Relaxed structures from a DFT study of the I2 stacking fault on (0001) in a random wurtzite Al0.833Y0.167N alloy

They can include metastable forms and reference structures, such as a clean host or a free molecule. Learned potentials proposed many of the starting structures, and made any amorphous part.

The alloy (Al60N72Y12), relaxed in r2SCAN:
144
Lattice="9.6827 -5.5903 0 0 11.1806 0 -1.6138 -0.9317 15.354" pbc="T T T"
Y 8.16 -2.784 0.172
Al 3.287 0.024 0.178
Al 1.525 8.344 0.232
Al 4.806 -2.795 0.277
Al 6.435 0.05 0.304
Al 8.096 2.709 0.269
Al 1.732 2.845 0.276
Al 4.793 2.752 0.329
Al -0.022 5.66 0.285
Al 0.107 11.049 0.259
Y 6.503 5.493 0.378
Al 3.135 5.616 0.4
N 3.397 0.141 2.036
N 9.451 5.446 2.148
N 1.304 8.259 2.134
N 7.957 2.744 2.202
N 1.658 3.09 2.174
N -0.051 5.588 2.208
N 5.075 -2.963 2.3
N 6.486 -0.011 2.299
N 4.832 2.837 2.262
N 3.217 5.673 2.33
N 8.219 -2.874 2.393
N 6.467 5.499 2.603
Y 3.152 -1.89 2.748
Al 6.624 -1.923 2.832
Al 8.114 0.949 2.82
Y 1.542 1.024 2.82
Al 4.838 1.007 2.811
Al 1.518 6.502 2.845
Al -0.177 9.256 2.813
Al 0.047 3.812 2.893
Al 3.243 3.805 2.883
Al 8.062 -4.718 2.985
Al 6.428 3.628 2.959
Al 4.87 6.391 2.976
N 6.749 -1.936 4.67
N 4.583 1.074 4.693
N 8.35 1.072 4.689
N 1.63 6.554 4.749
N -0.071 9.375 4.743
N 3.165 3.703 4.816
N 0.074 3.785 4.821
N 8.129 -4.692 4.879
N 6.453 3.567 4.873
N 4.837 6.199 4.921
N 2.942 -1.666 4.981
N 1.49 1.038 5.013
Y 4.87 -2.802 5.255
Y 6.498 0.107 5.331
Al 8.204 -2.82 5.405
Al 3.098 0.182 5.446
Al 8.136 2.796 5.403
Al 6.562 5.445 5.373
Al 3.112 5.511 5.378
Al 0.061 5.621 5.417
Al 1.448 8.387 5.387
Al 0.007 -0.027 5.476
Al 4.746 2.831 5.453
Al 1.577 2.852 5.504
N 1.341 8.226 7.246
N 8.121 -2.795 7.341
N 3.249 0.342 7.285
N 8.093 2.71 7.305
N 6.771 5.447 7.288
N 2.905 5.482 7.25
N 5.028 -2.661 7.386
N 0.11 -0.076 7.373
N 1.515 2.832 7.431
N -0.107 5.547 7.352
N 6.483 0.027 7.545
N 4.822 2.876 7.463
Y 4.842 6.4 7.836
Al 8.239 -4.665 7.893
Y 3.11 -1.765 7.915
Al 1.621 1.002 7.938
Al 6.592 3.669 7.881
Al 1.445 6.484 7.927
Al 6.55 -1.84 8.023
Al 4.859 0.934 7.983
Al 8.07 0.933 8.013
Al -0.055 3.756 8.007
Al 3.066 3.761 7.982
Al -0.06 9.263 7.962
N 6.732 3.652 9.741
N 8.395 -4.524 9.769
N 4.843 0.625 9.847
N 1.522 6.621 9.843
N 6.484 -1.934 9.932
N 1.718 0.91 9.856
N 8.075 0.937 9.916
N 2.99 3.909 9.896
N 0.067 9.325 9.885
N -0.057 3.805 9.99
N 4.666 6.621 10.025
N 3.184 -1.872 10.14
Y 4.868 2.743 10.365
Al 1.539 2.765 10.413
Al 8.072 -2.813 10.477
Al 6.496 -0.08 10.467
Al 0.129 0.004 10.452
Al 8.19 2.773 10.495
Al -0.005 5.697 10.493
Al 3.066 5.745 10.5
Al 4.8 -2.751 10.571
Al 3.244 -0.05 10.588
Y 6.59 5.67 10.569
Al 1.598 8.403 10.587
N 1.571 2.541 12.26
N 7.789 -3.034 12.387
N 0.018 -0.06 12.396
N 6.515 -0.023 12.399
N 8.143 2.838 12.41
N 0.017 5.886 12.375
N 3.127 5.869 12.383
N 4.828 -2.736 12.483
N 3.28 0.001 12.504
N 1.617 8.471 12.507
N 5.092 2.662 12.575
N 6.415 5.531 12.787
Y -0.113 3.748 12.947
Al 6.386 -1.831 13.01
Al 1.629 0.846 13.025
Al 8.06 1.008 13.003
Y 3.22 3.741 13.009
Al 4.756 6.611 13.032
Al 8.132 -4.787 13.119
Al 3.244 -1.848 13.061
Al 4.913 0.869 13.114
Al 6.584 3.644 13.136
Al 1.58 6.674 13.098
Al 0.029 9.316 13.063
N 6.438 -1.602 14.935
N 8.06 0.908 14.936
N 4.624 6.579 14.902
N 3.255 -1.865 15.023
N -1.289 0.763 15.006
N 1.651 0.929 14.956
N 6.717 3.527 14.986
N 0.091 9.258 15.025
N 4.813 0.947 15.057
N 1.557 6.539 15.082
N 2.973 3.625 15.2
N -0.058 3.769 15.164

The alloy (Al60N72Y12), relaxed in r2SCAN:
144
Lattice="9.6827 -5.5903 0 0 11.1806 0 0 1.8634 15.3617" pbc="T T T"
Al 3.168 -0.048 0.231
Al 1.585 8.466 0.231
Y 8.05 -2.952 0.268
Al 6.456 -0.048 0.268
Al 1.721 2.668 0.265
Al 4.915 2.765 0.258
Al 8.049 2.864 0.329
Y 0.063 5.655 0.267
Al 3.302 5.686 0.319
Al 4.736 8.388 0.298
Al 0.046 11.127 0.285
Al 6.396 5.576 0.369
N 2.942 -0.132 2.127
N 5.039 2.862 2.118
N 1.408 2.632 2.157
N 9.597 5.553 2.208
N 3.26 5.958 2.194
N 1.572 8.384 2.168
N 6.725 -0.183 2.271
N 8.115 2.792 2.317
N 6.459 5.666 2.281
N 4.854 8.46 2.253
N 8.097 -2.89 2.519
N 0.155 5.524 2.454
Al 1.469 0.866 2.822
Y 4.791 0.853 2.799
Y 3.175 3.847 2.762
Al 6.465 3.807 2.828
Al 0.065 9.344 2.811
Al 3.15 9.285 2.812
Al 6.51 -2.004 2.934
Al 8.235 0.88 2.859
Al 1.659 6.631 2.921
Al 4.863 6.623 2.886
Al 0 3.652 2.964
Al 8.069 6.442 2.952
N 8.354 0.867 4.693
N 1.564 0.983 4.747
N 6.215 3.882 4.702
N 3.26 9.345 4.726
N 0.299 9.461 4.682
N 4.783 6.504 4.813
N 1.688 6.592 4.837
N 6.46 -2.203 4.881
N 0.057 3.686 4.867
N 8.085 6.373 4.864
N 4.577 1.115 5.029
N 3.113 3.834 4.968
Y 6.497 -0.029 5.278
Y 8.125 2.915 5.34
Al 8.184 -2.941 5.378
Al 3.071 -0.007 5.397
Al 4.719 2.982 5.432
Al 0.136 5.564 5.4
Al 6.371 5.637 5.444
Al 4.734 8.307 5.371
Al 1.686 8.423 5.424
Al 0.08 11.184 5.399
Al 1.633 2.771 5.454
Al 3.195 5.645 5.491
N 4.512 8.28 7.241
N 8.383 -2.937 7.284
N 2.949 -0.167 7.255
N 4.864 3.147 7.276
N 0.053 5.591 7.342
N 0.02 11.094 7.302
N 6.643 0.118 7.401
N 1.729 2.722 7.357
N 3.13 5.624 7.419
N 6.437 5.674 7.446
N 1.503 8.344 7.361
N 8.095 2.82 7.554
Y 6.449 -1.999 7.844
Y 4.723 1.035 7.896
Al 0.171 3.719 7.883
Al 3.237 3.797 7.934
Al 8.197 6.463 7.873
Al 3.054 9.276 7.939
Al 1.548 0.881 7.958
Al 8.16 0.952 8.03
Al 6.472 3.735 7.985
Al 9.679 3.731 8.024
Al 1.566 6.549 8.005
Al 4.685 6.551 7.966
N 8.318 6.452 9.727
N 3.334 3.703 9.85
N 0.319 3.858 9.757
N 1.66 0.949 9.884
N 8.084 0.854 9.942
N 6.455 3.419 9.854
N 9.673 3.743 9.932
N 4.612 6.703 9.872
N 3.115 9.413 9.856
N 6.258 -1.776 10.015
N 1.57 6.595 10.006
N 4.784 0.922 10.126
Al 1.74 2.813 10.448
Y 6.474 5.532 10.391
Al 3.186 5.553 10.412
Al 8.105 2.707 10.485
Al 0.004 5.571 10.46
Al 1.585 8.494 10.509
Al 4.664 8.528 10.496
Al 0.089 11.185 10.498
Y 8.187 -2.712 10.558
Al 3.194 0.027 10.577
Al 6.381 0.022 10.571
Al 4.858 2.737 10.591
N 3.278 5.319 12.263
N 9.426 -0.231 12.352
N 8.14 2.738 12.426
N 1.634 2.774 12.387
N 4.704 8.65 12.372
N 1.58 8.673 12.402
N 0.01 11.298 12.415
N 6.388 0.009 12.487
N 3.193 0.103 12.494
N 4.912 2.776 12.514
N 6.729 5.428 12.599
N 7.986 -2.822 12.767
Y 1.572 6.49 12.905
Al 7.978 0.882 12.973
Al 1.602 0.971 13.039
Al 3.273 3.621 13.047
Al 9.645 3.881 12.998
Al 6.323 -1.815 13.077
Al 4.826 0.939 13.078
Al 0.029 3.621 13.087
Al 6.561 3.631 13.125
Y 4.898 6.552 13.061
Al 3.158 9.48 13.066
Al 8.128 6.506 13.213
N 7.921 0.958 14.861
N 0.261 3.572 14.935
N 9.638 4.025 14.923
N 1.606 0.937 14.961
N 3.329 3.658 15.02
N 6.138 9.18 14.984
N 3.139 9.364 14.995
N 4.808 0.924 15.066
N 6.507 3.681 15.071
N 1.899 6.371 15.135
N 8.043 6.571 15.138
N 4.842 6.497 15.259

The alloy (Al60N72Y12), relaxed in r2SCAN:
144
Lattice="9.6827 -5.5903 0 0 11.1806 0 1.6138 -0.9317 15.3621" pbc="T T T"
Al 3.302 -0.132 0.196
Al 6.506 0.001 0.179
Al 1.619 8.334 0.232
Al 4.77 8.352 0.248
Al 8.082 -2.801 0.272
Al 9.642 0.095 0.346
Y 1.771 2.835 0.279
Al 4.948 2.814 0.256
Al 8.002 2.765 0.29
Al 3.221 5.69 0.347
Y 9.685 5.493 0.355
Al 6.387 5.6 0.366
N 6.623 0.129 2.037
N 2.973 -0.148 2.099
N 4.551 8.267 2.15
N 8.052 2.856 2.232
N 4.874 3.065 2.167
N 1.501 8.344 2.176
N 8.331 -2.968 2.292
N 9.693 0.022 2.34
N 3.206 5.599 2.259
N 6.47 5.656 2.303
N 1.78 2.72 2.468
N 9.694 5.493 2.591
Y 6.404 -1.896 2.755
Y 4.754 0.998 2.812
Al 8.047 1.027 2.815
Al 1.67 6.554 2.823
Al 3.054 9.26 2.797
Al 9.86 -1.907 2.85
Al 9.655 3.63 2.948
Al 3.294 3.819 2.931
Al 6.462 3.795 2.874
Al 4.772 6.508 2.855
Al 1.602 0.862 2.987
Al 8.108 6.384 2.977
N 9.979 -1.921 4.686
N 3.16 -1.797 4.733
N 7.792 1.093 4.693
N 1.905 6.676 4.692
N 6.388 3.707 4.809
N 3.311 3.795 4.845
N 4.875 6.562 4.755
N 1.673 0.892 4.882
N 9.679 3.564 4.867
N 8.067 6.195 4.921
N 6.173 -1.659 4.989
N 4.711 1.041 5.007
Y 8.102 -2.8 5.246
Y 9.721 0.131 5.31
Al 6.318 0.19 5.449
Al 1.753 2.774 5.405
Al 9.793 5.442 5.375
Al 6.34 5.509 5.381
Al 3.294 5.632 5.426
Al 1.687 8.394 5.404
Al 4.676 8.395 5.389
Al 3.236 -0.026 5.483
Al 7.966 2.84 5.457
Al 4.807 2.85 5.512
N 10.001 -5.734 7.288
N 6.471 0.346 7.292
N 1.673 2.796 7.343
N 6.126 5.476 7.25
N 4.563 8.228 7.253
N 1.641 8.303 7.303
N 8.263 -2.663 7.364
N 3.344 -0.078 7.379
N 4.744 2.828 7.439
N 3.12 5.552 7.363
N 9.715 0.028 7.521
N 8.045 2.877 7.469
Y 8.064 6.401 7.811
Y 6.348 -1.771 7.894
Al 1.79 0.926 7.89
Al 9.823 3.668 7.876
Al 4.674 6.484 7.934
Al 9.778 -1.837 8.008
Al 8.095 0.919 7.974
Al 4.847 1.003 7.961
Al 3.179 3.758 8.013
Al 6.281 3.764 7.998
Al 1.609 6.527 8.014
Al 3.163 9.266 7.98
N 9.961 3.648 9.728
N 8.087 0.599 9.836
N 1.947 1.064 9.76
N 4.753 6.616 9.849
N 3.278 -1.853 9.914
N 9.705 -1.942 9.913
N 4.945 0.914 9.887
N 6.205 3.912 9.921
N 1.604 6.531 9.923
N 3.178 3.811 10.004
N 7.878 6.624 9.987
N 6.424 -1.887 10.111
Y 8.089 2.728 10.308
Al 1.618 2.78 10.446
Y 9.797 -5.51 10.517
Al 9.731 -0.107 10.492
Al 3.344 0.015 10.485
Al 4.766 2.765 10.464
Al 3.213 5.713 10.489
Al 6.307 5.752 10.518
Al 1.705 8.364 10.528
Al 4.833 -2.777 10.56
Al 8.031 -2.771 10.575
Al 6.487 -0.072 10.564
N 4.797 2.542 12.34
N 1.344 2.572 12.311
N 9.773 -0.094 12.45
N 3.225 5.929 12.364
N 6.396 5.879 12.417
N 8.066 -2.785 12.509
N 4.857 -2.709 12.453
N 3.213 -0.033 12.451
N 6.541 -0.047 12.458
N 8.307 2.59 12.48
N 1.622 8.446 12.471
N 9.591 5.494 12.707
Y 3.087 3.802 12.925
Al 3.261 -1.877 13.015
Al 6.479 -1.878 13.044
Al 4.92 0.793 13.018
Y 6.507 3.744 13.003
Al 8.037 -4.598 13.133
Al 9.646 -1.933 13.054
Al 8.16 0.828 13.061
Al 1.548 0.864 13.075
Al 9.681 3.648 13.142
Al 1.589 6.613 13.053
Al 4.815 6.683 13.06
N 11.195 -4.565 14.929
N 5.132 0.753 14.94
N 3.413 9.168 14.893
N 6.535 -1.932 15.021
N 9.725 -1.874 15.019
N 8.105 0.894 14.986
N 11.24 0.992 15.017
N 9.432 3.608 15.042
N 4.831 6.53 14.982
N 3.202 4.032 15.149
N 8.033 6.538 15.114
N 6.387 3.765 15.204

The alloy (Al60N72Y12), relaxed in r2SCAN:
144
Lattice="9.6827 -5.5903 0 0 11.1806 0 0 -1.8634 15.3657" pbc="T T T"
Y 7.993 6.456 0.15
Al 3.158 -1.837 0.166
Al 6.381 -1.731 0.208
Al 1.624 0.938 0.224
Al 4.887 0.965 0.186
Al 8.072 0.976 0.222
Al 6.502 3.587 0.333
Y 0.04 3.857 0.273
Al 4.764 6.497 0.314
Al 1.713 6.581 0.274
Al 0.045 9.228 0.297
Al 3.332 3.701 0.365
N 2.991 -1.905 2.041
N 6.713 -1.713 2.149
N 1.318 1.1 2.14
N 5.062 1.061 2.068
N 8.195 0.962 2.195
N 9.65 3.74 2.241
N 4.85 6.265 2.249
N 1.682 6.545 2.199
N 3.237 3.632 2.289
N 6.525 3.628 2.262
N 7.946 -4.667 2.464
N 0.072 3.836 2.454
Al 6.551 0.118 2.747
Y 4.827 -2.773 2.772
Y 3.178 0.139 2.805
Al 3.218 5.504 2.847
Al 1.544 8.388 2.82
Al 9.595 -5.571 2.893
Al 8.201 -2.765 2.856
Al 1.587 2.845 2.93
Al 4.905 2.781 2.853
Al 8.115 2.757 2.864
Al 6.444 5.398 2.894
Al 0.125 5.684 2.866
N 8.365 -2.856 4.711
N 6.229 0.149 4.655
N 0.297 5.754 4.741
N 1.59 8.443 4.748
N 0.038 -0.043 4.821
N 4.776 2.729 4.798
N 8.105 2.673 4.811
N 3.257 5.587 4.759
N 1.674 2.809 4.852
N 6.458 5.184 4.868
N 4.604 -2.621 5.03
N 3.115 0.086 5.01
Y 6.511 -3.813 5.227
Al 4.738 -0.751 5.439
Y 8.124 -0.817 5.365
Al 0.118 1.823 5.44
Al 6.388 1.905 5.424
Al 4.737 4.536 5.381
Al 8.183 4.503 5.403
Al 1.679 4.672 5.435
Al 3.09 7.436 5.404
Al 0.09 7.479 5.41
Al 1.619 -0.955 5.465
Al 3.19 1.893 5.515
N 4.522 4.536 7.248
N 4.869 -0.589 7.282
N 8.388 4.508 7.29
N 2.956 7.284 7.265
N 0.023 7.372 7.314
N 6.659 -3.642 7.356
N 1.712 -1.008 7.374
N 0.053 1.842 7.369
N 3.13 1.886 7.437
N 1.508 4.602 7.371
N 6.451 1.94 7.452
N 8.097 -0.919 7.562
Y 4.749 -2.712 7.876
Al 0.16 -0.023 7.922
Al 3.232 0.056 7.936
Al 8.211 2.737 7.898
Y 6.457 5.438 7.862
Al 3.065 5.54 7.937
Al 8.156 -2.794 8.023
Al 6.475 -0.006 7.986
Al 1.563 2.81 8.018
Al 4.678 2.817 7.973
Al 0.003 5.589 8.018
Al 1.555 8.329 7.974
N 6.444 -0.325 9.85
N 0.279 0.113 9.797
N 8.331 2.736 9.757
N 8.069 -2.875 9.932
N 3.311 -0.03 9.855
N 9.675 0.006 9.918
N 4.594 2.977 9.88
N 3.134 5.682 9.855
N 1.654 8.39 9.902
N 1.554 2.859 10.008
N 6.272 5.675 10.038
N 4.776 -2.812 10.119
Y 6.459 1.801 10.334
Al 3.166 1.821 10.417
Al 9.663 -3.747 10.469
Al 8.103 -1.022 10.474
Al 1.719 -0.927 10.463
Al 1.596 4.766 10.487
Al 4.674 4.798 10.519
Al 0.093 7.427 10.515
Al 6.379 -3.696 10.577
Al 4.836 -0.994 10.584
Y 8.166 4.721 10.649
Al 3.191 7.473 10.584
N 3.238 1.597 12.266
N 9.388 -3.937 12.367
N 1.59 -0.965 12.405
N 8.141 -0.981 12.411
N 4.736 4.919 12.407
N 1.624 4.957 12.362
N 0.029 7.485 12.443
N 6.376 -3.679 12.487
N 4.869 -0.938 12.506
N 6.69 1.686 12.507
N 3.182 7.552 12.513
Y 1.559 2.814 12.885
N 7.95 4.569 12.901
Al 7.954 -2.805 13.001
Al 0.006 5.646 13.04
Al 4.798 -2.764 13.075
Al 0.001 -0.071 13.087
Al 3.225 -0.088 13.057
Al 6.538 -0.091 13.074
Y 4.89 2.794 13.056
Al 3.186 5.741 13.081
Al 6.3 5.714 13.128
Al 1.58 8.411 13.066
Al 8.129 2.634 13.175
N 7.863 -2.648 14.877
N 0.19 -0.029 14.891
N 4.753 -2.735 15.028
N 3.257 0 15.017
N 6.477 -0.035 14.98
N 8.109 2.445 15.04
N 0.062 5.523 14.996
N 3.228 5.639 15.005
N 6.154 5.773 15.03
N 1.565 8.4 14.991
N 1.953 2.936 15.075
N 4.954 2.757 15.255

The alloy (Al60N72Y12), relaxed in r2SCAN:
144
Lattice="9.6827 -5.5903 0 0 11.1806 0 1.6138 0.9317 15.3546" pbc="T T T"
Y 7.995 6.422 0.15
Al 6.32 -1.869 0.208
Al 3.248 -1.833 0.244
Al 4.772 0.927 0.157
Al 8.104 0.995 0.213
Al 1.689 6.611 0.241
Al 1.69 0.907 0.292
Al 6.53 3.63 0.283
Al 3.202 3.768 0.307
Al 4.746 6.546 0.35
Al 0.097 9.23 0.285
Y 9.7 -1.784 0.362
N 4.595 0.885 2.033
N 6.695 3.837 2.14
N 6.477 -2.149 2.172
N 1.556 0.953 2.249
N 8.326 1.071 2.158
N 9.816 3.742 2.235
N 2.863 3.861 2.199
N 1.692 6.627 2.171
N 3.301 9.333 2.167
N 4.824 6.464 2.273
N 8.113 6.431 2.429
N 9.526 -1.852 2.595
Y 6.435 0 2.74
Al 3.148 -0.007 2.804
Al 9.85 0.099 2.829
Y 4.767 2.933 2.794
Al 8.177 2.899 2.788
Al 4.837 8.313 2.827
Al 1.748 8.446 2.796
Al 9.715 5.544 2.903
Al 3.166 5.649 2.864
Al 6.493 5.571 2.899
Al 8.033 -2.984 2.968
Al 1.499 2.797 2.968
N 10.059 0.035 4.67
N 3.212 0.057 4.737
N 7.857 2.944 4.687
N 4.886 8.395 4.742
N 1.931 8.533 4.68
N 6.376 5.531 4.83
N 9.728 5.463 4.848
N 3.294 5.616 4.805
N 1.64 2.754 4.872
N 8.066 -3.164 4.958
N 6.242 0.169 5.007
N 4.73 2.877 5
Y 8.195 -0.966 5.188
Al 9.792 -3.889 5.446
Al 4.723 -0.944 5.39
Al 6.358 2.042 5.436
Y 9.762 2.032 5.405
Al 1.752 4.646 5.434
Al 7.997 4.705 5.442
Al 6.344 7.343 5.403
Al 3.304 7.469 5.407
Al 1.723 10.26 5.394
Al 3.237 1.837 5.469
Al 4.795 4.689 5.508
N 4.577 -1.096 7.25
N 10.001 -3.882 7.33
N 8.297 -0.818 7.323
N 6.482 2.203 7.286
N 6.124 7.331 7.26
N 1.641 10.155 7.306
N 3.329 1.786 7.372
N 1.671 4.648 7.362
N 4.736 4.678 7.432
N 3.117 7.399 7.354
N 8.062 4.732 7.46
N 9.713 1.885 7.594
Y 8.065 -2.923 7.824
Y 6.377 0.079 7.863
Al 1.781 2.779 7.918
Al 4.846 2.849 7.938
Al 9.824 5.519 7.907
Al 4.673 8.34 7.927
Al 3.174 -0.057 7.964
Al 9.78 0.013 8.029
Al 8.085 2.793 8.002
Al 3.178 5.61 8.019
Al 6.291 5.61 7.97
Al 1.621 8.384 8.036
N 1.908 2.916 9.791
N 9.944 5.51 9.767
N 4.744 8.481 9.838
N 9.686 -0.08 9.935
N 3.273 0.007 9.888
N 8.06 2.479 9.867
N 4.928 2.767 9.857
N 6.207 5.768 9.869
N 1.608 8.388 9.933
N 7.885 -2.707 10.015
N 3.163 5.658 10.011
N 6.398 -0.013 10.109
Al 4.783 4.622 10.412
Y 8.065 4.599 10.365
Al 9.714 1.769 10.492
Al 3.336 1.866 10.462
Al 1.589 4.634 10.474
Al 3.218 7.569 10.485
Al 6.286 7.591 10.493
Al 1.721 10.223 10.514
Y 9.789 -3.661 10.614
Al 4.81 -0.912 10.568
Al 8.001 -0.902 10.57
Al 6.451 1.802 10.585
N 4.857 4.41 12.258
N 3.209 1.825 12.404
N 9.746 1.799 12.448
N 1.305 4.429 12.382
N 6.343 7.706 12.375
N 3.245 7.764 12.353
N 1.667 10.283 12.433
N 8 -0.894 12.476
N 4.807 -0.835 12.487
N 6.478 1.857 12.51
N 8.289 4.474 12.551
Y 3.144 5.618 12.843
N 9.59 -3.827 12.865
Al 6.419 0.017 13.047
Al 9.561 -0.033 13.045
Al 4.827 2.723 13.034
Al 1.627 8.449 13.025
Al 7.925 -2.701 13.073
Al 3.226 0.02 13.079
Al 1.629 2.706 13.113
Al 8.131 2.694 13.108
Al 9.766 5.43 13.14
Y 6.488 5.605 13.084
Al 4.806 8.546 13.075
N 1.833 2.722 14.944
N 7.765 8.487 14.941
N 3.253 -0.005 15.022
N 6.395 0.033 14.973
N 9.451 0.1 14.962
N 4.835 2.844 14.967
N 9.773 5.228 14.986
N 3.452 5.777 15.005
N 1.675 8.343 14.955
N 4.836 8.456 15.006
N 8.047 2.738 15.055
N 6.502 5.554 15.305

The alloy (Al60N72Y12), relaxed in r2SCAN:
144
Lattice="9.6827 -5.5903 0 0 11.1806 0 -1.6138 0.9317 15.3613" pbc="T T T"
Y 7.994 6.456 0.139
Y 9.625 -1.738 0.238
Al 1.654 0.873 0.166
Al 4.892 0.98 0.232
Al 8.05 1.002 0.209
Al 3.219 9.263 0.234
Al 6.274 -1.777 0.267
Al 6.522 3.635 0.335
Al 3.382 3.759 0.305
Al 1.686 6.539 0.3
Al 4.778 6.551 0.321
Al 0.094 9.208 0.264
N 1.366 0.854 2.031
N 8.156 1.028 2.134
N 6.348 -1.863 2.236
N 5.079 1.07 2.174
N 3.436 3.816 2.172
N 4.866 6.454 2.247
N 3.252 9.04 2.175
N 0.088 9.304 2.182
N 6.573 3.73 2.281
N 1.616 6.466 2.25
N 9.363 -1.689 2.419
N 7.985 6.545 2.43
Al 6.622 0.034 2.71
Y 3.205 -0.011 2.767
Al 8.2 2.841 2.791
Al 4.93 2.883 2.812
Al 4.844 8.225 2.828
Al 1.624 8.309 2.833
Al -0.09 11.159 2.836
Y 1.552 2.881 2.883
Al 6.448 5.544 2.918
Al 3.267 5.58 2.854
Al -0.043 5.691 2.918
Al 7.932 -2.775 2.963
N 6.808 -0.063 4.568
N 4.622 2.921 4.716
N 8.373 2.931 4.687
N 1.666 8.405 4.747
N -0.021 0.049 4.767
N 3.164 5.537 4.804
N 0.066 5.661 4.849
N 4.863 8.029 4.822
N 8.062 -2.83 4.884
N 6.45 5.456 4.86
N 2.998 0.175 5.027
N 1.491 2.883 5.067
Y 4.94 -0.976 5.202
Y 6.534 1.952 5.349
Al 8.202 -0.957 5.415
Al 8.149 4.664 5.392
Al 6.55 7.295 5.427
Al 3.143 7.353 5.363
Al 0.086 7.493 5.434
Al 1.486 10.24 5.41
Al -0.023 1.839 5.489
Al 3.12 2.037 5.471
Al 1.569 4.713 5.52
Al 4.759 4.683 5.458
N 2.919 7.341 7.235
N 6.751 -3.876 7.32
N 5.072 -0.821 7.326
N 3.246 2.196 7.31
N 8.09 4.57 7.302
N 1.346 10.086 7.268
N 8.122 -0.935 7.358
N 0.08 1.79 7.392
N 1.514 4.693 7.442
N -0.101 7.411 7.371
N 4.824 4.726 7.475
N 6.49 1.876 7.552
Al 8.217 -2.806 7.927
Y 3.146 0.077 7.874
Al 1.609 2.856 7.94
Al 6.591 5.524 7.896
Al 1.456 8.342 7.935
Y 4.838 8.265 7.859
Al 6.556 0.013 8.033
Al 4.863 2.778 7.986
Al 8.072 2.796 8.022
Al -0.051 5.615 8.02
Al 3.065 5.622 7.977
Al -0.063 11.124 7.974
N 8.346 -2.674 9.811
N 6.726 5.516 9.754
N 1.519 8.478 9.847
N 6.458 -0.078 9.939
N 0.042 0.004 9.903
N 4.837 2.462 9.852
N 1.695 2.773 9.862
N 8.061 2.795 9.924
N 2.981 5.78 9.885
N -0.062 5.654 10.012
N 4.656 8.485 10.03
N 3.163 -0.012 10.108
Y 4.848 4.589 10.318
Al 1.553 4.622 10.423
Al 8.046 -0.946 10.492
Al 6.489 1.772 10.491
Al 0.108 1.868 10.469
Al 8.17 4.627 10.519
Al -0.014 7.558 10.486
Al 3.059 7.603 10.511
Y 6.546 -3.674 10.627
Al 1.584 -0.913 10.576
Al 4.764 -0.89 10.58
Al 3.223 1.803 10.581
N 1.636 4.401 12.276
N 7.768 -1.127 12.403
N -0.006 1.821 12.418
N 6.521 1.81 12.432
N 8.118 4.681 12.445
N 0.015 7.744 12.356
N 3.125 7.728 12.391
N 4.752 -0.874 12.481
N 1.587 -0.846 12.497
N 3.261 1.858 12.504
N 5.099 4.479 12.491
Y -0.047 5.609 12.9
N 6.348 7.36 12.877
Al 6.308 -0.005 13.03
Al 8.082 2.84 13.036
Y 3.309 5.611 13.02
Al 8.078 -2.874 13.083
Al 4.692 -2.663 13.107
Al 0 -0.001 13.064
Al 3.177 0.038 13.087
Al 1.63 2.714 13.061
Al 4.915 2.716 13.08
Al 1.571 8.53 13.078
Al 6.536 5.427 13.163
N 6.15 0.147 14.924
N -1.405 2.743 14.89
N 4.546 -2.608 14.986
N 3.106 0.076 15.048
N 1.665 2.809 15.023
N 4.841 2.796 14.992
N 6.537 5.237 15.03
N -1.552 8.29 14.978
N 1.593 8.393 15.004
N 0.026 11.124 14.989
N 0.289 5.695 15.099
N 3.389 5.622 15.21
